Relaxed point defects in Li5TaO5 (C2/m)

Each is one defect in a periodic cell, named by the atoms that it adds and removes. Nearby atoms may have rearranged, and its site needn't be the most stable one. Unless it was free, the lattice is the bulk crystal's, which may come from another functional.

Ir in place of one Ta atom (IrLi40O40Ta7, charge -2), loosely relaxed in r2SCAN:
88
Lattice="9.7086 0 0.0067 1.8551 7.9852 -5.4887 -1.8551 7.9852 5.4887" pbc="T T T"
Li 11.444 7.984 -5.4
Li 4.334 7.983 -4.679
O 9.663 7.984 -4.595
O 2.73 7.984 -3.797
O 7.532 5.979 -3.68
O 7.532 9.988 -3.681
Li 3.004 6.062 -3.529
Li 8.062 7.984 -3.474
Li 3.005 9.906 -3.53
Ta 0.928 4.06 -2.748
Ta 5.783 6.003 -2.744
O 10.636 5.963 -2.742
Ir 0.928 7.983 -2.747
O 5.785 7.983 -2.746
O 0.928 10.002 -2.747
Ta 5.784 9.964 -2.744
Ta 0.928 11.906 -2.747
Li 3.647 4.006 -1.99
Li 8.565 6.062 -1.962
Li 3.502 7.984 -2.015
Li 8.564 9.905 -1.961
Li 3.648 11.962 -1.99
O 8.889 3.979 -1.778
O 4.034 5.981 -1.809
O 4.034 9.987 -1.809
O 8.889 11.988 -1.778
O 8.835 7.983 -1.692
O 6.703 2.014 -0.998
O 1.869 3.974 -0.993
O 6.68 5.979 -0.98
O 6.681 9.988 -0.98
O 1.87 11.993 -0.993
O 6.703 13.955 -0.997
Li 2.346 1.993 -0.863
Li 2.33 6.052 -0.86
O 1.902 7.983 -0.893
Li 2.329 9.915 -0.861
Li 2.346 13.974 -0.862
Li 7.22 3.998 -0.835
Li 7.231 7.983 -0.81
Li 7.22 11.969 -0.836
Li 0.119 7.983 -0.088
Li 4.867 1.989 0.01
Li 0.001 3.991 -0.004
Li 4.844 5.995 -0.01
Li 4.844 9.972 -0.011
Li 0.001 11.976 -0.004
Li 4.867 13.979 0.01
Li 2.49 3.984 0.835
Li 2.491 11.983 0.835
Li 7.381 1.931 0.861
Li 7.365 5.989 0.863
Li 2.498 7.984 0.851
Li 7.365 9.977 0.862
Li 7.381 14.037 0.861
O 3.03 2.003 0.98
O 7.841 4.008 0.993
O 3.007 5.968 0.998
O 7.802 7.983 1.03
O 3.007 9.998 0.997
O 7.84 11.959 0.993
O 3.03 13.965 0.98
O 0.822 4.001 1.778
O 5.668 5.987 1.796
O 0.82 7.983 1.79
O 5.668 9.98 1.796
O 0.822 11.967 1.778
Li 6.063 3.977 1.99
Li 1.161 5.983 1.976
Li 6.054 7.984 1.993
Li 1.16 9.984 1.975
Li 6.062 11.99 1.99
O 3.928 3.987 2.745
O -0.926 5.988 2.741
Ta 3.928 5.973 2.744
Ta -0.926 7.985 2.74
O 3.927 7.984 2.745
O -0.925 9.98 2.739
Ta 3.928 9.995 2.744
O 3.928 11.98 2.744
Li 6.694 5.984 3.513
Li 1.802 7.984 3.495
Li 6.693 9.983 3.513
O 2.187 5.987 3.693
O 7.037 7.985 3.699
O 2.187 9.981 3.693
O 0.054 7.984 4.458
Li 5.357 7.984 4.638

Ir in place of one Ta atom (IrLi40O40Ta7, atomic moments summing to 1.9 μB), relaxed in r2SCAN:
88
Lattice="9.7086 0 0.0067 1.8551 7.9852 -5.4887 -1.8551 7.9852 5.4887" pbc="T T T"
Li 1.891 7.984 -5.483
Li 4.367 7.983 -4.655
O 9.736 7.983 -4.45
O 7.529 5.996 -3.69
O 2.685 7.983 -3.731
O 7.529 9.971 -3.689
Li 3.034 6.002 -3.526
Li 7.915 7.984 -3.467
Li 3.034 9.964 -3.526
Ta 0.928 4.021 -2.749
Ta 5.783 5.988 -2.745
O 10.636 5.995 -2.743
Ir 0.928 7.985 -2.747
O 5.783 7.983 -2.746
Ta 5.783 9.979 -2.745
O 10.636 9.972 -2.74
Ta 0.929 11.946 -2.748
Li 3.664 3.992 -1.987
Li 8.533 6.003 -1.965
Li 3.648 7.984 -2.022
Li 8.533 9.965 -1.964
Li 3.665 11.976 -1.987
O 8.895 3.985 -1.785
O 4.038 5.997 -1.8
O 8.88 7.984 -1.758
O 4.037 9.97 -1.799
O 8.895 11.983 -1.785
O 6.712 1.979 -0.989
O 1.865 3.998 -1.001
O 6.705 5.985 -0.992
O 1.829 7.983 -1.039
O 6.705 9.983 -0.992
O 1.866 11.97 -1.001
O 6.713 13.989 -0.989
Li 2.356 2.001 -0.854
Li 2.36 5.966 -0.857
Li 2.359 10.002 -0.858
Li 2.357 13.966 -0.854
Li 7.215 3.992 -0.843
Li 7.199 7.984 -0.833
Li 7.214 11.975 -0.844
Li 4.853 1.991 0.002
Li 0.001 3.991 -0.004
Li 4.858 5.992 -0.003
Li 9.674 7.984 -0.005
Li 4.857 9.975 -0.003
Li 0.001 11.976 -0.004
Li 4.853 13.977 0.002
Li 2.496 3.99 0.843
Li 2.496 11.977 0.843
Li 7.351 2.017 0.858
Li 7.354 5.981 0.854
Li 2.5 7.984 0.859
Li 7.353 9.986 0.854
Li 7.352 13.95 0.858
O 3.005 1.998 0.991
O 7.845 3.985 1
O 2.998 6.003 0.989
O 7.84 7.983 1.006
O 2.998 9.963 0.989
O 7.845 11.981 1
O 3.006 13.968 0.991
O 0.816 3.996 1.784
O 5.668 5.986 1.797
O 0.809 7.983 1.774
O 5.668 9.98 1.797
O 0.816 11.97 1.784
Li 6.046 3.991 1.987
Li 1.178 5.981 1.974
Li 6.047 7.984 1.984
Li 1.178 9.986 1.974
Li 6.046 11.976 1.987
O 3.928 3.993 2.745
O -0.926 5.98 2.741
Ta 3.928 5.987 2.744
Ta -0.927 7.984 2.742
O 3.927 7.983 2.744
O -0.926 9.988 2.741
Ta 3.928 9.98 2.745
O 3.928 11.974 2.744
Li 6.677 5.982 3.515
Li 1.809 7.984 3.505
Li 6.677 9.986 3.515
O 2.187 5.987 3.691
O 7.046 7.984 3.715
O 2.187 9.982 3.692
O 0.017 7.984 4.483
Li 5.356 7.984 4.631

Ir in place of one Ta atom (IrLi40O40Ta7, charge +2, atomic moments summing to 1.8 μB), loosely relaxed in r2SCAN:
88
Lattice="9.7086 0 0.0067 1.8551 7.9852 -5.4887 -1.8551 7.9852 5.4887" pbc="T T T"
Li 4.418 7.983 -4.651
O 9.741 7.985 -4.421
O 7.53 6.017 -3.695
O 2.617 7.981 -3.663
O 7.533 9.947 -3.694
Li 3.063 5.953 -3.518
Li 7.812 7.982 -3.508
Li 3.063 10.012 -3.516
O 5.783 3.995 -2.744
Ta 5.783 5.978 -2.747
O 0.93 6.055 -2.75
Ir 0.929 7.985 -2.749
O 5.783 7.985 -2.746
O 10.634 9.912 -2.74
Ta 5.782 9.991 -2.744
Li 3.669 3.988 -1.975
Li 8.503 5.955 -1.973
Li 3.752 7.985 -1.981
Li 8.503 10.014 -1.972
Li 3.67 11.979 -1.975
O 8.902 4.013 -1.795
O 4.032 6.02 -1.795
O 8.948 7.986 -1.826
O 4.036 9.95 -1.794
O 8.902 11.956 -1.795
O 1.824 7.982 -1.069
O 6.717 1.98 -0.993
O 1.856 4.011 -1.005
O 6.724 6.002 -1.002
O 6.725 9.967 -1.001
O 1.857 11.955 -1.005
O 6.717 13.989 -0.993
Li 2.37 2 -0.843
Li 7.209 3.995 -0.847
Li 2.379 5.929 -0.827
Li 7.148 7.984 -0.836
Li 2.381 10.037 -0.828
Li 7.209 11.974 -0.848
Li 2.369 13.966 -0.844
Li 4.852 1.995 -0.009
Li 0.001 3.991 -0.004
Li 4.86 5.988 0.008
Li 9.637 7.982 0.05
Li 4.86 9.981 0.009
Li 0.001 11.976 -0.004
Li 4.851 13.972 -0.009
Li 7.331 2.054 0.827
Li 2.502 3.987 0.847
Li 7.341 5.981 0.843
Li 7.34 9.987 0.843
Li 2.502 11.979 0.847
Li 7.329 13.915 0.828
Li 2.545 7.983 0.918
O 2.987 1.981 1.002
O 7.854 3.971 1.005
O 2.994 6.002 0.993
O 7.864 7.984 0.99
O 2.994 9.964 0.993
O 7.853 11.997 1.005
O 2.985 13.984 1
O 0.808 3.968 1.795
O 5.67 5.983 1.797
O 0.808 7.984 1.776
O 5.67 9.984 1.799
O 0.808 11.997 1.794
Li 6.041 3.994 1.975
Li 1.205 5.98 1.967
Li 6.034 7.984 1.97
Li 1.205 9.987 1.968
Li 6.04 11.974 1.975
Ta -0.926 4.019 2.741
O 3.929 3.986 2.744
O -0.926 5.978 2.741
Ta 3.928 5.989 2.744
Ta -0.926 7.982 2.742
O 3.927 7.983 2.744
O -0.927 9.989 2.741
Ta 3.927 9.977 2.745
Ta -0.925 11.948 2.741
Li 6.651 5.98 3.521
Li 1.822 7.984 3.519
Li 6.65 9.987 3.522
O 2.186 5.984 3.69
O 7.048 7.984 3.713
O 2.185 9.985 3.691
O -0.009 7.984 4.499
Li 5.311 7.984 4.57
Li -1.781 7.985 5.439

Ir in place of one Ta atom (IrLi40O40Ta7, charge +4), loosely relaxed in r2SCAN:
88
Lattice="9.7086 0 0.0067 1.8551 7.9852 -5.4887 -1.8551 7.9852 5.4887" pbc="T T T"
Li 4.454 7.988 -4.658
O 9.754 7.989 -4.393
O 7.543 6.034 -3.683
O 7.541 9.944 -3.684
O 2.621 7.982 -3.648
Li 3.11 5.952 -3.532
Li 7.777 7.989 -3.509
Li 3.109 10.031 -3.531
O 5.791 4.008 -2.739
Ta 5.792 5.984 -2.74
O 0.929 6.11 -2.743
Ir 0.934 7.987 -2.738
O 5.789 7.989 -2.735
O 0.945 9.864 -2.745
Ta 5.79 9.994 -2.74
O 5.787 11.97 -2.739
Li 3.687 3.997 -1.967
Li 3.812 7.989 -1.969
Li 3.688 11.984 -1.967
Li 8.475 5.951 -1.948
Li 8.469 10.029 -1.946
O 8.915 4.045 -1.794
O 4.04 6.035 -1.796
O 8.954 7.995 -1.828
O 4.038 9.944 -1.795
O 8.917 11.931 -1.794
O 1.826 7.988 -1.086
O 6.725 1.985 -0.989
O 1.857 4.05 -1.006
O 6.73 6.002 -0.993
O 6.727 9.978 -0.993
O 1.858 11.931 -1.005
O 6.726 13.992 -0.99
Li 2.383 2.003 -0.841
Li 7.206 3.997 -0.844
Li 2.416 5.925 -0.802
Li 7.118 7.99 -0.82
Li 2.417 10.057 -0.801
Li 7.206 11.982 -0.843
Li 2.386 13.978 -0.841
Li 4.855 2.001 -0.013
Li 0.008 3.996 0.001
Li 4.869 5.99 0.021
Li 4.869 9.989 0.023
Li 0.008 11.981 0.002
Li 4.856 13.977 -0.012
Li 9.62 7.99 0.079
Li 7.307 2.068 0.808
Li 7.308 13.91 0.809
Li 2.519 3.997 0.853
Li 7.341 5.992 0.851
Li 2.562 7.99 0.94
Li 7.341 9.988 0.852
Li 2.519 11.984 0.854
O 2.995 1.989 1.004
O 7.868 3.94 1.016
O 2.998 6.008 0.996
O 7.869 7.989 1
O 2.998 9.972 0.997
O 7.868 12.035 1.015
O 2.999 13.987 1.003
O 0.81 3.948 1.803
O 5.677 5.976 1.806
O 0.811 7.99 1.783
O 5.677 9.999 1.808
O 0.808 12.033 1.803
Li 6.039 3.996 1.975
Li 1.223 5.996 1.966
Li 6.033 7.989 1.969
Li 1.222 9.987 1.967
Li 6.038 11.981 1.975
Ta -0.918 4.065 2.747
O -0.92 5.983 2.744
Ta 3.934 5.993 2.747
Ta -0.92 7.991 2.744
O 3.935 7.989 2.747
O -0.921 9.996 2.746
Ta 3.934 9.985 2.748
Ta -0.92 11.914 2.746
Li 6.647 5.994 3.529
Li 1.835 7.99 3.528
Li 6.648 9.985 3.531
O 2.193 5.981 3.69
O 7.057 7.988 3.714
O 2.192 10.001 3.69
O -0.001 7.989 4.498
Li 5.305 7.989 4.553
Li -1.754 7.987 5.421

Ir in place of one Ta atom (IrLi40O40Ta7, charge -1, atomic moments summing to 0.9 μB), loosely relaxed in r2SCAN:
88
Lattice="9.7086 0 0.0067 1.8551 7.9852 -5.4887 -1.8551 7.9852 5.4887" pbc="T T T"
Li 11.495 7.984 -5.434
Li 4.339 7.983 -4.662
O 9.698 7.983 -4.529
O 7.528 5.987 -3.689
O 2.688 7.983 -3.736
O 7.528 9.979 -3.689
Li 3.016 6.018 -3.516
Li 7.981 7.984 -3.497
Li 3.016 9.949 -3.517
Ta 0.929 4.045 -2.748
O 0.928 5.965 -2.748
Ta 5.783 5.995 -2.745
O 5.784 7.984 -2.745
Ir 10.637 7.985 -2.744
O 0.928 10.004 -2.746
Ta 5.783 9.972 -2.745
Ta 0.929 11.922 -2.748
Li 3.654 3.995 -1.983
Li 8.55 6.018 -1.973
Li 3.584 7.984 -1.992
Li 8.55 9.949 -1.973
Li 3.654 11.973 -1.984
O 8.89 3.98 -1.783
O 4.038 5.989 -1.8
O 8.878 7.984 -1.753
O 4.038 9.979 -1.8
O 8.89 11.987 -1.783
O 6.707 1.997 -0.994
O 1.867 3.978 -0.995
O 6.701 5.988 -0.99
O 1.866 7.983 -0.96
O 6.701 9.98 -0.99
O 1.868 11.99 -0.995
O 6.708 13.971 -0.994
Li 2.347 1.996 -0.859
Li 2.338 6.01 -0.858
Li 2.338 9.957 -0.859
Li 2.347 13.971 -0.859
Li 7.219 3.995 -0.839
Li 7.227 7.983 -0.828
Li 7.219 11.973 -0.839
Li 0.069 7.984 -0.054
Li 4.858 1.991 0.004
Li 0.001 3.99 -0.003
Li 4.853 5.991 -0.005
Li 4.853 9.976 -0.005
Li 0.001 11.977 -0.003
Li 4.858 13.977 0.004
Li 2.492 3.987 0.838
Li 2.497 7.983 0.848
Li 2.492 11.98 0.838
Li 7.373 1.972 0.859
Li 7.364 5.986 0.859
Li 7.364 9.981 0.859
Li 7.373 13.995 0.859
O 3.009 1.995 0.99
O 7.843 4.005 0.994
O 3.003 5.984 0.994
O 7.831 7.983 1.01
O 3.003 9.982 0.994
O 7.843 11.962 0.994
O 3.009 13.972 0.99
O 0.821 4.001 1.783
O 5.668 5.988 1.795
O 0.817 7.983 1.785
O 5.668 9.979 1.794
O 0.821 11.966 1.783
Li 6.057 3.987 1.984
Li 1.168 5.982 1.979
Li 6.053 7.984 1.983
Li 1.167 9.985 1.979
Li 6.056 11.98 1.984
O 3.928 3.99 2.745
O -0.926 5.985 2.741
Ta 3.928 5.982 2.745
Ta -0.927 7.984 2.742
O 3.927 7.984 2.743
O -0.926 9.983 2.74
Ta 3.928 9.986 2.745
O 3.928 11.977 2.744
Li 6.688 5.983 3.51
Li 1.803 7.984 3.505
Li 6.687 9.984 3.51
O 2.187 5.988 3.694
O 7.039 7.984 3.703
O 2.187 9.98 3.694
O 0.025 7.984 4.478
Li 5.358 7.984 4.641

Ir in place of one Ta atom (IrLi40O40Ta7, charge +1, atomic moments summing to 2.7 μB), loosely relaxed in r2SCAN:
88
Lattice="9.7086 0 0.0067 1.8551 7.9852 -5.4887 -1.8551 7.9852 5.4887" pbc="T T T"
Li 4.385 7.983 -4.652
O 9.74 7.982 -4.458
O 7.527 6.003 -3.697
O 2.632 7.982 -3.686
O 7.527 9.963 -3.696
Li 3.055 5.972 -3.511
Li 7.879 7.984 -3.509
Li 3.054 9.994 -3.511
O 0.928 6.044 -2.749
Ta 5.782 5.989 -2.745
Ir 0.93 7.984 -2.747
O 5.783 7.984 -2.745
O 10.636 9.924 -2.742
Ta 5.782 9.978 -2.744
Li 3.671 3.993 -1.975
Li 8.512 5.973 -1.978
Li 3.686 7.984 -1.98
Li 8.512 9.995 -1.978
Li 3.671 11.975 -1.975
O 8.901 4.009 -1.794
O 4.039 6.005 -1.793
O 8.933 7.985 -1.804
O 4.039 9.963 -1.792
O 8.9 11.959 -1.794
O 6.719 1.983 -0.993
O 1.857 4.01 -1.003
O 6.725 5.997 -1
O 1.825 7.984 -1.031
O 6.725 9.971 -0.999
O 1.857 11.958 -1.003
O 6.719 13.985 -0.995
Li 2.361 2.001 -0.845
Li 7.213 3.994 -0.847
Li 2.37 5.959 -0.839
Li 7.182 7.984 -0.837
Li 2.37 10.009 -0.839
Li 7.212 11.974 -0.847
Li 2.361 13.966 -0.845
Li 4.853 1.992 -0.002
Li 0.001 3.991 -0.004
Li 4.858 5.99 0.002
Li 9.683 7.984 0.029
Li 4.858 9.977 0.003
Li 0.001 11.976 -0.004
Li 4.853 13.975 -0.003
Li 7.34 2.023 0.839
Li 2.498 3.989 0.846
Li 7.349 5.981 0.844
Li 7.349 9.986 0.845
Li 2.499 11.978 0.846
Li 7.34 13.943 0.838
Li 2.517 7.984 0.888
O 2.986 1.985 1
O 7.854 3.973 1.003
O 2.992 5.999 0.993
O 7.863 7.983 0.993
O 2.992 9.967 0.994
O 7.854 11.994 1.003
O 2.986 13.981 0.999
O 0.81 3.973 1.794
O 5.669 5.982 1.793
O 0.812 7.983 1.791
O 5.669 9.984 1.794
O 0.81 11.993 1.793
Li 6.04 3.99 1.974
Li 1.196 5.982 1.975
Li 6.041 7.984 1.97
Li 1.196 9.985 1.976
Li 6.04 11.977 1.974
Ta -0.926 4.003 2.741
O 3.928 3.988 2.745
O -0.927 5.973 2.741
Ta 3.927 5.988 2.743
Ta -0.926 7.984 2.741
O 3.928 7.983 2.744
O -0.926 9.994 2.741
Ta 3.927 9.979 2.744
Ta -0.926 11.964 2.741
O 3.928 11.979 2.745
Li 6.66 5.982 3.513
Li 1.814 7.984 3.518
Li 6.66 9.985 3.513
O 2.186 5.983 3.695
O 7.044 7.984 3.697
O 2.186 9.985 3.696
O -0.008 7.984 4.496
Li 5.339 7.984 4.6
Li -1.828 7.983 5.46

Ir in place of one Ta atom (IrLi40O40Ta7, charge +3, atomic moments summing to 0.9 μB), loosely relaxed in r2SCAN:
88
Lattice="9.7086 0 0.0067 1.8551 7.9852 -5.4887 -1.8551 7.9852 5.4887" pbc="T T T"
Li 4.45 7.982 -4.658
O 9.745 7.982 -4.396
O 7.537 6.023 -3.688
O 2.628 7.982 -3.674
O 7.536 9.94 -3.686
Li 3.079 5.949 -3.532
Li 7.784 7.982 -3.491
Li 3.081 10.015 -3.531
Ta 5.788 5.978 -2.744
O 0.937 6.084 -2.745
O 5.788 7.982 -2.742
Ir 10.63 7.976 -2.741
O 0.936 9.874 -2.742
Ta 5.787 9.988 -2.744
Li 3.681 3.986 -1.982
Li 8.494 5.95 -1.956
Li 3.794 7.982 -1.996
Li 8.495 10.016 -1.956
Li 3.68 11.978 -1.982
O 8.911 4.021 -1.795
O 4.036 6.024 -1.803
O 8.944 7.984 -1.805
O 4.037 9.941 -1.801
O 8.912 11.944 -1.795
O 1.828 7.985 -1.09
O 6.714 1.979 -0.993
O 1.861 4.039 -1.01
O 6.724 5.99 -1.001
O 6.724 9.975 -1
O 1.861 11.925 -1.007
O 6.715 13.986 -0.993
Li 7.208 3.989 -0.852
Li 7.208 11.976 -0.853
Li 2.382 1.994 -0.843
Li 2.414 5.915 -0.812
Li 7.121 7.982 -0.829
Li 2.415 10.051 -0.811
Li 2.381 13.97 -0.844
Li 4.851 1.992 -0.013
Li 0.005 3.99 -0.004
Li 4.866 5.988 0.012
Li 4.866 9.976 0.013
Li 0.005 11.976 -0.003
Li 4.851 13.972 -0.014
Li 9.599 7.981 0.074
Li 7.3 2.061 0.807
Li 7.337 5.984 0.844
Li 7.335 9.981 0.843
Li 7.301 13.903 0.807
Li 2.509 3.989 0.855
Li 2.541 7.982 0.914
Li 2.51 11.975 0.856
O 2.994 1.985 1
O 7.861 3.937 1.012
O 2.999 6.01 0.99
O 7.856 7.983 1
O 2.999 9.953 0.991
O 7.861 12.027 1.012
O 2.993 13.978 1
O 0.804 3.959 1.796
O 5.673 5.973 1.801
O 0.801 7.983 1.774
O 5.673 9.99 1.802
O 0.805 12.003 1.796
Li 6.037 3.992 1.981
Li 1.214 5.982 1.961
Li 6.03 7.982 1.969
Li 1.215 9.982 1.961
Li 6.037 11.972 1.981
Ta -0.924 4.045 2.748
O 3.928 3.984 2.74
O -0.923 5.971 2.741
Ta 3.933 5.992 2.741
O -0.923 9.989 2.739
Ta 3.932 9.972 2.74
Ta -0.926 11.922 2.745
O 3.928 11.98 2.74
O 3.942 7.983 2.756
Ta 8.779 7.976 2.753
Li 6.647 5.979 3.527
Li 1.832 7.982 3.515
Li 6.646 9.985 3.528
O 2.19 5.977 3.684
O 7.052 7.983 3.715
O 2.19 9.989 3.685
O 0.004 7.983 4.493
Li 5.292 7.982 4.535
Li -1.748 7.981 5.417
